Relaxed structures from a DFT study of these cases:
- trimethylindium adsorbed on a full inhibitor layer of (dimethylamino)trimethylsilane (bound by SiMe3(NMe2) → SiC5H14N* + ½ H2; 2.0 per nm²) on bare Mo(110)
- the reaction InMe3 → InMe2* + Me* (InMe3 = trimethylindium) at a full inhibitor layer of (dimethylamino)trimethylsilane (bound by SiMe3(NMe2) → SiC5H14N* + ½ H2; 2.0 per nm²) on bare Mo(110)
- the reaction [C5H14NSi]* + InMe3 → Me* + [C5H14NSi]InMe2* (InMe3 = trimethylindium) at a full inhibitor layer of (dimethylamino)trimethylsilane (bound by SiMe3(NMe2) → SiC5H14N* + ½ H2; 2.0 per nm²) on bare Mo(110)
- trimethylindium adsorbed on a full inhibitor layer of (dimethylamino)trimethylsilane (bound by SiMe3(NMe2) → SiC5H14N* + ½ H2; 2.0 per nm²), less one molecule per cell, on bare Mo(110)
- the reaction InMe3 → InMe2* + Me* (InMe3 = trimethylindium) at a full inhibitor layer of (dimethylamino)trimethylsilane (bound by SiMe3(NMe2) → SiC5H14N* + ½ H2; 2.0 per nm²), less one molecule per cell, on bare Mo(110)

They can include metastable forms and reference structures, such as a clean host or a free molecule. Learned potentials proposed many of the starting structures, and made any amorphous part.

A slab (C18H51InMo88N3Si3), relaxed in r2SCAN+rVV10 with the first 44 atoms held:
164
Lattice="12.9631 0 0 -6.1003 11.8623 0 0 0 27.5" pbc="T T F"
Mo 6.482 0 6
Mo 9.15 0.539 6
Mo 11.819 1.078 6
Mo 1.525 1.618 6
Mo 4.194 2.157 6
Mo 6.863 2.696 6
Mo 9.532 3.235 6
Mo -0.762 3.774 6
Mo 1.906 4.314 6
Mo 4.575 4.853 6
Mo 7.244 5.392 6
Mo -3.05 5.931 6
Mo -0.381 6.47 6
Mo 2.288 7.01 6
Mo 4.957 7.549 6
Mo 7.625 8.088 6
Mo -2.669 8.627 6
Mo 0 9.166 6
Mo 2.669 9.706 6
Mo 5.338 10.245 6
Mo -4.957 10.784 6
Mo -2.288 11.323 6
Mo 0 0 8.223
Mo 2.669 0.539 8.223
Mo 5.338 1.078 8.223
Mo 8.007 1.618 8.223
Mo 10.676 2.157 8.223
Mo 0.381 2.696 8.223
Mo 3.05 3.235 8.223
Mo 5.719 3.774 8.223
Mo 8.388 4.314 8.223
Mo -1.906 4.853 8.223
Mo 0.763 5.392 8.223
Mo 3.431 5.931 8.223
Mo 6.1 6.47 8.223
Mo 8.769 7.01 8.223
Mo -1.525 7.549 8.223
Mo 1.144 8.088 8.223
Mo 3.813 8.627 8.223
Mo 6.482 9.166 8.223
Mo -3.813 9.706 8.223
Mo -1.144 10.245 8.223
Mo 1.525 10.784 8.223
Mo 4.194 11.323 8.223
Mo 9.54 3.24 10.449
Mo -0.767 3.785 10.449
Mo 4.567 4.858 10.447
Mo -2.674 8.646 10.44
Mo -2.281 11.306 10.442
Mo 6.472 0.006 10.458
Mo 9.149 0.524 10.463
Mo 11.816 1.073 10.458
Mo 1.528 1.611 10.469
Mo 4.189 2.144 10.485
Mo 6.861 2.694 10.462
Mo 1.912 4.298 10.457
Mo 7.239 5.394 10.458
Mo -3.042 5.948 10.455
Mo -0.381 6.464 10.451
Mo 2.302 7.015 10.467
Mo 4.962 7.548 10.455
Mo 7.627 8.094 10.462
Mo 0.002 9.173 10.461
Mo 2.668 9.717 10.468
Mo 5.329 10.227 10.468
Mo -4.95 10.79 10.471
Mo 5.326 1.048 12.621
Mo 7.989 1.697 12.585
Mo 10.683 2.186 12.597
Mo 0.368 2.632 12.618
Mo 3.067 3.262 12.624
Mo 5.737 3.762 12.633
Mo 8.468 4.392 12.595
Mo 0.76 5.434 12.602
Mo 3.429 5.904 12.599
Mo 6.134 6.418 12.567
Mo 8.771 7.019 12.58
Mo -1.494 7.534 12.599
Mo 1.197 8.143 12.58
Mo 6.487 9.176 12.599
Mo -3.803 9.723 12.601
Mo -1.126 10.258 12.591
Mo 4.148 11.386 12.641
Mo 6.788 11.819 12.593
Mo 2.64 0.578 12.681
Mo -1.894 4.844 12.665
Mo 3.843 8.561 12.707
Mo 1.564 10.738 12.685
C 2.033 2.075 14.365
C 6.345 2.141 14.354
C -0.923 5.937 14.366
H -1.068 7.067 14.521
H 0.965 2.444 14.571
H 2.651 2.997 14.631
H 0.199 5.806 14.569
C 2.724 11.133 14.625
H 7.385 1.968 14.724
H 3.768 11.572 14.713
H 6.066 3.151 14.75
H 8.766 3.822 14.759
H 5.708 1.42 14.905
H 6.19 8.445 14.995
H -3.402 9.594 15.023
H 8.238 0.067 15.108
N 4.08 8.554 15.125
H 1.012 7.965 15.2
H 5.546 10.093 15.236
H 4.776 6.571 15.317
H 3.015 6.727 15.332
H 10.501 2.413 15.447
H -1.239 10.771 15.366
H 8.512 5.456 15.46
C 5.417 9.044 15.514
H -4.892 10.371 15.605
C 8.708 4.411 15.696
C 3.944 7.189 15.674
Si 2.791 9.662 15.74
H -0.22 0.646 15.879
C -3.853 10.173 15.861
Si 2.245 1.087 15.983
Si -1.572 5.365 16.015
C 1.232 8.666 16.013
H 0.38 9.344 16.089
N -3.123 11.389 16.11
H 0.362 3.875 16.297
H 7.876 3.998 16.284
C -1.716 11.146 16.293
N 9.988 4.235 16.423
C 10.292 2.783 16.462
H -3.117 7.298 16.525
H 4.909 0.193 16.589
H 4.217 2.486 16.607
H 5.589 8.93 16.595
C 0.51 0.855 16.67
H -1.426 7.717 16.69
H -3.821 9.506 16.739
H 3.965 7.198 16.776
H 9.426 2.237 16.853
C -0.121 4.624 16.931
C -2.158 6.932 16.902
H 1.311 8.095 16.945
C 3.267 2.22 17.081
H 11.155 2.587 17.093
H 0.61 5.423 17.088
H -1.56 10.39 17.078
H 0.197 1.775 17.168
H 2.722 3.154 17.241
H 0.475 0.047 17.404
H 7.515 6.503 17.359
H 4.166 10.898 17.445
C 3.301 10.23 17.469
H -0.341 4.17 17.899
H 2.467 10.787 17.909
H -2.204 6.896 18.003
H 3.479 1.772 18.055
H 3.529 9.401 18.145
C 7.611 6.105 18.368
In 9.376 4.898 18.498
H 6.73 5.505 18.598
H 7.676 6.926 19.083
H 11.077 3.077 19.58
C 10.722 4.043 19.933
H -1.388 4.708 20.069
H 10.216 3.915 20.889

A slab (C15H42Mo88N3Si3), relaxed in r2SCAN+rVV10 with the first 44 atoms held:
151
Lattice="12.9631 0 0 -6.1003 11.8623 0 0 0 25" pbc="T T F"
Mo 6.482 0 6
Mo 9.15 0.539 6
Mo 11.819 1.078 6
Mo 1.525 1.618 6
Mo 4.194 2.157 6
Mo 6.863 2.696 6
Mo 9.532 3.235 6
Mo -0.762 3.774 6
Mo 1.906 4.314 6
Mo 4.575 4.853 6
Mo 7.244 5.392 6
Mo -3.05 5.931 6
Mo -0.381 6.47 6
Mo 2.288 7.01 6
Mo 4.957 7.549 6
Mo 7.625 8.088 6
Mo -2.669 8.627 6
Mo 0 9.166 6
Mo 2.669 9.706 6
Mo 5.338 10.245 6
Mo -4.957 10.784 6
Mo -2.288 11.323 6
Mo 0 0 8.223
Mo 2.669 0.539 8.223
Mo 5.338 1.078 8.223
Mo 8.007 1.618 8.223
Mo 10.676 2.157 8.223
Mo 0.381 2.696 8.223
Mo 3.05 3.235 8.223
Mo 5.719 3.774 8.223
Mo 8.388 4.314 8.223
Mo -1.906 4.853 8.223
Mo 0.763 5.392 8.223
Mo 3.431 5.931 8.223
Mo 6.1 6.47 8.223
Mo 8.769 7.01 8.223
Mo -1.525 7.549 8.223
Mo 1.144 8.088 8.223
Mo 3.813 8.627 8.223
Mo 6.482 9.166 8.223
Mo -3.813 9.706 8.223
Mo -1.144 10.245 8.223
Mo 1.525 10.784 8.223
Mo 4.194 11.323 8.223
Mo 6.468 -0.001 10.446
Mo -2.676 8.648 10.443
Mo 9.143 0.529 10.463
Mo 11.816 1.079 10.461
Mo 1.533 1.613 10.473
Mo 4.185 2.138 10.477
Mo 6.866 2.694 10.46
Mo 9.542 3.244 10.455
Mo -0.773 3.788 10.452
Mo 1.914 4.303 10.45
Mo 4.572 4.846 10.458
Mo 7.247 5.389 10.458
Mo -3.048 5.941 10.472
Mo -0.386 6.465 10.456
Mo 2.299 7.017 10.468
Mo 4.963 7.544 10.453
Mo 7.631 8.092 10.467
Mo 0.004 9.174 10.463
Mo 2.669 9.714 10.459
Mo 5.336 10.224 10.46
Mo -4.951 10.794 10.474
Mo -2.28 11.305 10.451
Mo 5.349 1.086 12.588
Mo 8.002 1.638 12.551
Mo 10.719 2.19 12.61
Mo 0.376 2.644 12.604
Mo 3.077 3.274 12.635
Mo 5.695 3.773 12.587
Mo 8.4 4.331 12.611
Mo 0.754 5.436 12.602
Mo 3.408 5.912 12.601
Mo 6.123 6.438 12.562
Mo 8.76 7.002 12.58
Mo -1.498 7.532 12.599
Mo 1.2 8.17 12.581
Mo 6.486 9.169 12.598
Mo -3.805 9.711 12.609
Mo -1.133 10.259 12.581
Mo 4.173 11.359 12.608
Mo 6.813 11.816 12.594
Mo 2.633 0.583 12.681
Mo -1.909 4.854 12.67
Mo 3.839 8.581 12.709
Mo 1.565 10.765 12.682
C 2.016 2.12 14.347
C -0.885 5.953 14.348
H -1.037 7.07 14.55
H 0.947 2.471 14.566
H 2.624 3.044 14.627
H 0.226 5.815 14.578
C 2.73 11.213 14.585
H 3.819 11.534 14.663
H 10.028 2.146 14.82
H 8.256 3.738 14.851
H -3.188 9.634 14.903
H 6.143 8.484 15.028
H 8.332 0.199 15.083
H 1.02 7.977 15.071
N 4.031 8.61 15.104
H -1.099 10.905 15.115
H 5.508 10.138 15.241
H 4.726 6.63 15.344
H 2.963 6.779 15.309
C 5.364 9.093 15.523
C 3.882 7.248 15.668
Si 2.726 9.724 15.698
H -4.676 10.276 15.661
H -0.107 0.37 15.835
H 11.523 2.44 15.755
C 10.447 2.598 15.76
N 10.109 3.989 15.845
C 8.69 4.204 15.774
H 8.43 5.26 15.776
C -3.598 10.188 15.785
Si 2.275 1.109 15.943
Si -1.671 5.258 15.929
C 1.172 8.7 15.883
H 0.287 9.336 15.914
N -2.968 11.472 15.925
C -1.537 11.37 16.024
H 5.031 0.489 16.123
H -3.227 7.177 16.067
H 0.384 3.928 16.327
C 0.573 0.719 16.62
H 9.997 2.015 16.579
H 4.143 2.619 16.596
H 8.163 3.699 16.599
H 5.506 8.985 16.607
H -3.386 9.54 16.648
C -2.514 6.707 16.751
H 3.872 7.273 16.769
H 1.219 8.126 16.815
C -0.234 4.599 16.931
H -1.245 10.749 16.884
H -1.77 7.467 17.008
H 0.133 1.615 17.062
C 3.228 2.257 17.074
H 0.409 5.431 17.235
H 2.619 3.135 17.304
C 3.175 10.272 17.441
H -5.477 11.816 17.398
H 4.044 10.932 17.459
H -3.044 6.421 17.662
H -0.553 4.063 17.828
H 2.331 10.834 17.855
H 3.5 1.772 18.014
H 3.367 9.435 18.119

A slab (C13H37InMo88N2Si2), relaxed in r2SCAN+rVV10 with the first 44 atoms held:
143
Lattice="12.9631 0 0 -6.1003 11.8623 0 0 0 27.5" pbc="T T F"
Mo 6.482 0 6
Mo 9.15 0.539 6
Mo 11.819 1.078 6
Mo 1.525 1.618 6
Mo 4.194 2.157 6
Mo 6.863 2.696 6
Mo 9.532 3.235 6
Mo -0.762 3.774 6
Mo 1.906 4.314 6
Mo 4.575 4.853 6
Mo 7.244 5.392 6
Mo -3.05 5.931 6
Mo -0.381 6.47 6
Mo 2.288 7.01 6
Mo 4.957 7.549 6
Mo 7.625 8.088 6
Mo -2.669 8.627 6
Mo 0 9.166 6
Mo 2.669 9.706 6
Mo 5.338 10.245 6
Mo -4.957 10.784 6
Mo -2.288 11.323 6
Mo 0 0 8.223
Mo 2.669 0.539 8.223
Mo 5.338 1.078 8.223
Mo 8.007 1.618 8.223
Mo 10.676 2.157 8.223
Mo 0.381 2.696 8.223
Mo 3.05 3.235 8.223
Mo 5.719 3.774 8.223
Mo 8.388 4.314 8.223
Mo -1.906 4.853 8.223
Mo 0.763 5.392 8.223
Mo 3.431 5.931 8.223
Mo 6.1 6.47 8.223
Mo 8.769 7.01 8.223
Mo -1.525 7.549 8.223
Mo 1.144 8.088 8.223
Mo 3.813 8.627 8.223
Mo 6.482 9.166 8.223
Mo -3.813 9.706 8.223
Mo -1.144 10.245 8.223
Mo 1.525 10.784 8.223
Mo 4.194 11.323 8.223
Mo -0.753 3.753 10.424
Mo 4.586 4.839 10.436
Mo 7.618 8.091 10.401
Mo -0.017 9.167 10.437
Mo 5.342 10.252 10.445
Mo -2.29 11.315 10.447
Mo 6.482 0.008 10.466
Mo 9.145 0.542 10.455
Mo 11.817 1.083 10.468
Mo 1.528 1.614 10.481
Mo 4.193 2.128 10.46
Mo 6.874 2.724 10.461
Mo 9.528 3.238 10.47
Mo 1.91 4.315 10.46
Mo 7.25 5.405 10.476
Mo 9.9 5.92 10.468
Mo -0.386 6.471 10.474
Mo 2.291 7.022 10.456
Mo 4.943 7.541 10.458
Mo -2.674 8.613 10.469
Mo 2.669 9.707 10.479
Mo -4.926 10.799 10.466
Mo 6.528 9.118 12.527
Mo -0.015 0.033 12.64
Mo 5.294 1.087 12.575
Mo 8.041 1.618 12.601
Mo 10.735 2.222 12.59
Mo 3.032 3.331 12.573
Mo 5.696 3.805 12.573
Mo -1.94 4.845 12.585
Mo 0.737 5.346 12.571
Mo 3.445 6.008 12.627
Mo 6.133 6.479 12.593
Mo 8.809 6.98 12.612
Mo -1.485 7.595 12.642
Mo -3.805 9.722 12.594
Mo -1.143 10.218 12.568
Mo 1.476 10.752 12.613
Mo 2.634 0.535 12.738
Mo 0.402 2.674 12.672
Mo 1.173 8.062 12.656
Mo 3.847 8.653 12.669
Mo 4.13 11.365 12.681
Mo 8.338 4.217 12.804
C 8.491 0.009 14.34
C -2.667 6.439 14.319
C 2.772 7.509 14.378
C 1.569 3.51 14.457
H 2.664 3.862 14.494
H -2.031 5.5 14.513
H 8.132 1.013 14.684
H 3.036 6.476 14.735
H 1.717 7.668 14.73
H 3.436 11.776 14.747
H -1.998 7.223 14.769
In 5.624 10.207 14.833
H 1.081 4.4 14.912
H 1.787 11.147 14.921
H 4.852 0.405 14.977
H 3.385 8.181 15.007
H 4.471 2.15 15.1
N 2.789 0.847 15.151
N 8.525 4.333 15.236
H 6.723 7.013 15.337
H 9.287 2.366 15.432
H 10.521 3.614 15.435
H 6.434 4.641 15.437
H 12.406 1.072 15.548
C 4.203 1.155 15.467
H -2.935 10.656 15.467
H 6.965 2.963 15.609
Si 9.037 6.026 15.645
H -4.639 11.114 15.589
Si 1.681 2.175 15.754
C 9.516 3.371 15.783
C 7.217 4 15.846
C -3.623 11.429 15.829
C 7.562 7.101 16.03
H 7.875 8.149 15.996
C 0.04 1.524 16.343
H 4.399 1.102 16.546
H -0.519 2.388 16.719
H 9.5 3.374 16.88
H 7.25 4.113 16.94
H -3.51 11.52 16.92
H 7.216 6.879 17.045
C 5.35 10.144 16.991
H 3.432 3.434 17.054
H 0.143 0.814 17.167
H -2.019 5.475 17.2
C 2.503 2.907 17.281
C -2.977 5.993 17.27
H 4.83 9.227 17.27
H 4.768 11.004 17.325
H 6.321 10.16 17.489
H -2.77 7.028 17.562
H 1.815 3.633 17.726
H 2.717 2.156 18.046
H 9.409 5.542 18.082

A slab (C13H37InMo88N2Si2), relaxed in r2SCAN+rVV10 with the first 44 atoms held:
143
Lattice="12.9631 0 0 -6.1003 11.8623 0 0 0 27.5" pbc="T T F"
Mo 6.482 0 6
Mo 9.15 0.539 6
Mo 11.819 1.078 6
Mo 1.525 1.618 6
Mo 4.194 2.157 6
Mo 6.863 2.696 6
Mo 9.532 3.235 6
Mo -0.762 3.774 6
Mo 1.906 4.314 6
Mo 4.575 4.853 6
Mo 7.244 5.392 6
Mo -3.05 5.931 6
Mo -0.381 6.47 6
Mo 2.288 7.01 6
Mo 4.957 7.549 6
Mo 7.625 8.088 6
Mo -2.669 8.627 6
Mo 0 9.166 6
Mo 2.669 9.706 6
Mo 5.338 10.245 6
Mo -4.957 10.784 6
Mo -2.288 11.323 6
Mo 0 0 8.223
Mo 2.669 0.539 8.223
Mo 5.338 1.078 8.223
Mo 8.007 1.618 8.223
Mo 10.676 2.157 8.223
Mo 0.381 2.696 8.223
Mo 3.05 3.235 8.223
Mo 5.719 3.774 8.223
Mo 8.388 4.314 8.223
Mo -1.906 4.853 8.223
Mo 0.763 5.392 8.223
Mo 3.431 5.931 8.223
Mo 6.1 6.47 8.223
Mo 8.769 7.01 8.223
Mo -1.525 7.549 8.223
Mo 1.144 8.088 8.223
Mo 3.813 8.627 8.223
Mo 6.482 9.166 8.223
Mo -3.813 9.706 8.223
Mo -1.144 10.245 8.223
Mo 1.525 10.784 8.223
Mo 4.194 11.323 8.223
Mo 11.813 1.093 10.449
Mo -0.757 3.765 10.433
Mo 2.296 7.004 10.427
Mo 7.612 8.1 10.419
Mo -2.29 11.321 10.432
Mo 6.488 0.009 10.462
Mo 9.131 0.54 10.467
Mo 1.534 1.629 10.46
Mo 4.192 2.136 10.462
Mo 6.878 2.719 10.467
Mo 9.526 3.236 10.483
Mo 1.9 4.311 10.463
Mo 4.582 4.848 10.452
Mo 7.249 5.399 10.479
Mo 9.9 5.922 10.473
Mo -0.39 6.456 10.477
Mo 4.965 7.554 10.459
Mo -2.686 8.608 10.462
Mo 0.001 9.166 10.454
Mo 2.683 9.705 10.464
Mo 5.329 10.252 10.459
Mo -4.943 10.798 10.467
Mo 0.057 0.085 12.564
Mo 5.297 1.092 12.559
Mo 8.055 1.571 12.639
Mo 10.705 2.165 12.592
Mo 3.031 3.316 12.6
Mo 5.709 3.776 12.586
Mo -1.95 4.852 12.586
Mo 0.778 5.42 12.597
Mo 3.469 5.983 12.572
Mo 6.118 6.465 12.595
Mo 8.793 6.966 12.606
Mo 1.188 8.064 12.588
Mo 3.805 8.625 12.632
Mo 6.499 9.179 12.598
Mo -3.835 9.703 12.583
Mo -1.159 10.241 12.56
Mo 4.281 11.31 12.596
Mo 2.658 0.531 12.716
Mo 0.395 2.69 12.653
Mo -1.523 7.609 12.706
Mo 1.442 10.807 12.729
Mo 8.316 4.223 12.808
C -2.744 6.403 14.304
C 4.838 9.702 14.358
C 1.531 3.345 14.506
H -2.134 5.453 14.522
C 7.899 0.176 14.617
H 2.639 3.614 14.598
H 8.093 1.287 14.671
H -2.056 7.188 14.75
H 5.867 9.489 14.736
H 4.625 10.733 14.732
H 4.17 9.036 14.941
In 0.065 9.059 14.872
H 1.081 4.232 14.988
H 4.787 0.342 15.117
N 2.705 0.673 15.135
H 7.011 0.065 15.248
H 12.471 0.395 15.196
H 6.586 6.982 15.224
H 2.654 11.625 15.163
H 4.32 2.055 15.263
N 8.457 4.346 15.267
H 6.358 4.62 15.426
H -2.92 10.496 15.393
H -4.656 10.845 15.392
H 10.465 3.684 15.518
C 4.071 1.039 15.579
H 9.265 2.406 15.566
Si 8.926 6.061 15.617
Si 1.482 1.902 15.692
H 6.913 2.957 15.652
C -3.684 11.207 15.728
H 7.713 8.176 15.844
C 9.462 3.434 15.868
C 7.145 4.003 15.863
C 7.418 7.125 15.918
C -0.156 1.055 16.001
H -0.93 1.821 16.109
H 4.172 0.958 16.669
H -3.665 11.252 16.827
H -0.115 0.48 16.932
H 7.058 6.942 16.937
H 9.435 3.49 16.963
H 7.155 4.144 16.954
C -0.165 9.413 17.009
H -2.162 5.633 17.243
H -1.176 9.764 17.224
H 2.938 3.117 17.34
C -3.126 6.144 17.261
H 0.55 10.17 17.334
C 2.027 2.517 17.384
H -2.929 7.199 17.481
H 0.016 8.493 17.564
H 1.237 3.155 17.791
H 2.185 1.705 18.099
H 9.25 5.747 18.094

A slab (C13H37InMo88N2Si2), relaxed in r2SCAN+rVV10 with the first 44 atoms held:
143
Lattice="12.9631 0 0 -6.1003 11.8623 0 0 0 27.5" pbc="T T F"
Mo 6.482 0 6
Mo 9.15 0.539 6
Mo 11.819 1.078 6
Mo 1.525 1.618 6
Mo 4.194 2.157 6
Mo 6.863 2.696 6
Mo 9.532 3.235 6
Mo -0.762 3.774 6
Mo 1.906 4.314 6
Mo 4.575 4.853 6
Mo 7.244 5.392 6
Mo -3.05 5.931 6
Mo -0.381 6.47 6
Mo 2.288 7.01 6
Mo 4.957 7.549 6
Mo 7.625 8.088 6
Mo -2.669 8.627 6
Mo 0 9.166 6
Mo 2.669 9.706 6
Mo 5.338 10.245 6
Mo -4.957 10.784 6
Mo -2.288 11.323 6
Mo 0 0 8.223
Mo 2.669 0.539 8.223
Mo 5.338 1.078 8.223
Mo 8.007 1.618 8.223
Mo 10.676 2.157 8.223
Mo 0.381 2.696 8.223
Mo 3.05 3.235 8.223
Mo 5.719 3.774 8.223
Mo 8.388 4.314 8.223
Mo -1.906 4.853 8.223
Mo 0.763 5.392 8.223
Mo 3.431 5.931 8.223
Mo 6.1 6.47 8.223
Mo 8.769 7.01 8.223
Mo -1.525 7.549 8.223
Mo 1.144 8.088 8.223
Mo 3.813 8.627 8.223
Mo 6.482 9.166 8.223
Mo -3.813 9.706 8.223
Mo -1.144 10.245 8.223
Mo 1.525 10.784 8.223
Mo 4.194 11.323 8.223
Mo -0.759 3.757 10.433
Mo 4.959 7.548 10.447
Mo 7.605 8.101 10.435
Mo 6.485 0.001 10.458
Mo 9.149 0.537 10.457
Mo 11.82 1.087 10.458
Mo 1.529 1.625 10.47
Mo 4.193 2.138 10.462
Mo 6.874 2.709 10.467
Mo 9.535 3.235 10.467
Mo 1.899 4.309 10.466
Mo 4.572 4.847 10.455
Mo 7.242 5.401 10.47
Mo 9.894 5.922 10.469
Mo -0.384 6.466 10.477
Mo 2.298 7.025 10.46
Mo -2.678 8.616 10.475
Mo -0.006 9.165 10.46
Mo 2.668 9.706 10.46
Mo 5.329 10.234 10.458
Mo -4.943 10.802 10.466
Mo -2.287 11.321 10.455
Mo 6.518 9.149 12.546
Mo -0.004 0.014 12.587
Mo 5.337 1.084 12.605
Mo 8.01 1.61 12.571
Mo 10.677 2.175 12.595
Mo 0.402 2.675 12.65
Mo 3.022 3.296 12.616
Mo 5.695 3.777 12.585
Mo -1.941 4.846 12.569
Mo 0.78 5.424 12.586
Mo 3.46 5.968 12.569
Mo 6.122 6.467 12.591
Mo 8.803 6.957 12.619
Mo 1.131 8.081 12.591
Mo -3.808 9.698 12.592
Mo -1.128 10.216 12.568
Mo 1.515 10.784 12.595
Mo 4.191 11.339 12.56
Mo 2.675 0.519 12.698
Mo -1.514 7.588 12.658
Mo 3.809 8.631 12.691
Mo 8.322 4.24 12.784
C -2.671 6.398 14.338
C 1.524 3.212 14.547
H -2.041 5.448 14.517
H 2.625 3.481 14.654
H -2.011 7.167 14.819
H 3.131 8.097 14.848
H 4.723 9.034 14.808
H 1.062 4.085 15.041
H 12.53 0.089 15.07
H 4.848 0.37 15.092
N 2.739 0.564 15.101
N 8.422 4.287 15.186
H 4.263 2.038 15.307
H 6.731 6.997 15.263
H -2.769 10.413 15.332
H -4.525 10.66 15.276
H 9.016 2.266 15.364
H 10.355 3.417 15.382
H 6.342 4.695 15.353
C 3.814 8.778 15.389
H 6.793 2.993 15.517
C 4.076 0.996 15.57
Si 9.001 5.953 15.617
Si 1.453 1.722 15.667
C 9.333 3.248 15.729
H 3.291 9.694 15.663
C -3.586 11.07 15.652
C 7.088 4.016 15.77
C -0.154 0.785 15.873
H 11.984 1.498 15.954
H 4.035 5.128 15.954
C 7.537 7.068 16.002
H 7.865 8.111 16.014
H 4.173 0.873 16.657
H 12.848 0.207 16.804
H 9.314 3.245 16.827
H -3.608 11.086 16.753
H 7.106 4.118 16.866
C 4.009 5.475 16.991
H 7.18 6.802 17.006
In 4.553 7.572 17.058
H -2.142 5.275 17.211
C 9.896 5.853 17.269
C 1.9 2.259 17.413
H 2.789 2.893 17.44
H 2.983 5.377 17.354
H 4.656 4.849 17.607
H -2.8 6.867 17.581
H 1.071 2.848 17.818
H 2.055 1.415 18.091
H 9.274 5.424 18.06
H 6.243 9.303 18.32
C 5.505 8.6 18.711
H 4.762 9.169 19.274
H 6.002 7.907 19.391

A slab (C13H37InMo88N2Si2), relaxed in r2SCAN+rVV10 with the first 44 atoms held:
143
Lattice="12.9631 0 0 -6.1003 11.8623 0 0 0 27.5" pbc="T T F"
Mo 6.482 0 6
Mo 9.15 0.539 6
Mo 11.819 1.078 6
Mo 1.525 1.618 6
Mo 4.194 2.157 6
Mo 6.863 2.696 6
Mo 9.532 3.235 6
Mo -0.762 3.774 6
Mo 1.906 4.314 6
Mo 4.575 4.853 6
Mo 7.244 5.392 6
Mo -3.05 5.931 6
Mo -0.381 6.47 6
Mo 2.288 7.01 6
Mo 4.957 7.549 6
Mo 7.625 8.088 6
Mo -2.669 8.627 6
Mo 0 9.166 6
Mo 2.669 9.706 6
Mo 5.338 10.245 6
Mo -4.957 10.784 6
Mo -2.288 11.323 6
Mo 0 0 8.223
Mo 2.669 0.539 8.223
Mo 5.338 1.078 8.223
Mo 8.007 1.618 8.223
Mo 10.676 2.157 8.223
Mo 0.381 2.696 8.223
Mo 3.05 3.235 8.223
Mo 5.719 3.774 8.223
Mo 8.388 4.314 8.223
Mo -1.906 4.853 8.223
Mo 0.763 5.392 8.223
Mo 3.431 5.931 8.223
Mo 6.1 6.47 8.223
Mo 8.769 7.01 8.223
Mo -1.525 7.549 8.223
Mo 1.144 8.088 8.223
Mo 3.813 8.627 8.223
Mo 6.482 9.166 8.223
Mo -3.813 9.706 8.223
Mo -1.144 10.245 8.223
Mo 1.525 10.784 8.223
Mo 4.194 11.323 8.223
Mo -0.755 3.757 10.433
Mo 4.578 4.848 10.45
Mo 4.959 7.55 10.449
Mo 7.601 8.105 10.434
Mo 6.478 0.002 10.46
Mo 9.146 0.537 10.46
Mo 11.812 1.077 10.464
Mo 1.529 1.625 10.465
Mo 4.192 2.136 10.457
Mo 6.879 2.706 10.466
Mo 9.537 3.235 10.466
Mo 1.9 4.314 10.465
Mo 7.25 5.399 10.47
Mo 9.895 5.924 10.47
Mo -0.384 6.466 10.481
Mo 2.288 7.017 10.453
Mo -2.674 8.616 10.475
Mo -0.007 9.163 10.457
Mo 2.672 9.713 10.463
Mo 5.335 10.246 10.459
Mo -4.941 10.799 10.469
Mo -2.287 11.32 10.454
Mo 0.011 0.02 12.573
Mo 5.332 1.084 12.595
Mo 8.006 1.617 12.574
Mo 10.675 2.179 12.578
Mo 0.395 2.677 12.649
Mo 3.033 3.302 12.587
Mo 5.694 3.787 12.587
Mo -1.946 4.841 12.579
Mo 0.789 5.419 12.589
Mo 3.467 5.988 12.589
Mo 6.119 6.481 12.585
Mo 8.807 6.97 12.626
Mo 1.147 8.08 12.614
Mo 3.807 8.618 12.587
Mo 6.509 9.148 12.57
Mo -3.805 9.704 12.585
Mo -1.139 10.219 12.581
Mo 1.5 10.769 12.58
Mo 2.658 0.531 12.716
Mo -1.51 7.587 12.654
Mo 4.196 11.318 12.656
Mo 8.311 4.254 12.768
C -2.658 6.391 14.333
C 1.539 3.361 14.49
H -2.037 5.433 14.514
H 2.644 3.65 14.572
H -1.982 7.156 14.803
H 10.374 0.045 14.85
H 1.08 4.247 14.97
H 3.246 10.41 15.024
H 4.848 0.437 15.051
N 2.744 0.701 15.108
H 12.593 0.333 15.216
H 4.317 2.13 15.23
N 8.348 4.356 15.191
H 8.784 2.304 15.337
H 6.859 7.256 15.348
H 6.607 3.199 15.448
H 10.206 3.346 15.422
H 6.309 4.941 15.355
H -2.826 10.542 15.406
H -4.571 10.842 15.39
C 4.105 1.101 15.528
C 3.998 11.049 15.498
Si 9.032 5.984 15.644
Si 1.521 1.926 15.681
C 9.166 3.253 15.743
C 6.986 4.181 15.749
H 4.892 10.479 15.75
C -3.611 11.238 15.723
C -0.099 1.058 15.989
H -0.903 1.801 16.012
C 7.686 7.211 16.059
H 8.136 8.209 16.071
H 4.233 0.999 16.613
H 0.473 11.321 16.679
H 9.116 3.237 16.841
H 6.997 4.233 16.848
H -3.596 11.304 16.821
H -0.084 0.543 16.954
H 6.66 1.199 16.982
H 7.293 7.003 17.06
In 9.167 0.187 17.2
H -2.099 5.14 17.152
C 7.006 0.222 17.325
H 2.975 3.163 17.319
C 9.978 5.771 17.257
C 2.079 2.541 17.368
H -2.647 6.757 17.587
H 1.278 3.156 17.791
H 2.265 1.727 18.075
H 9.357 5.358 18.057
H 10.875 2.015 18.324
H 6.662 0.08 18.351
C 10.411 1.111 18.724
H 11.213 0.435 19.024
H 9.825 1.38 19.603
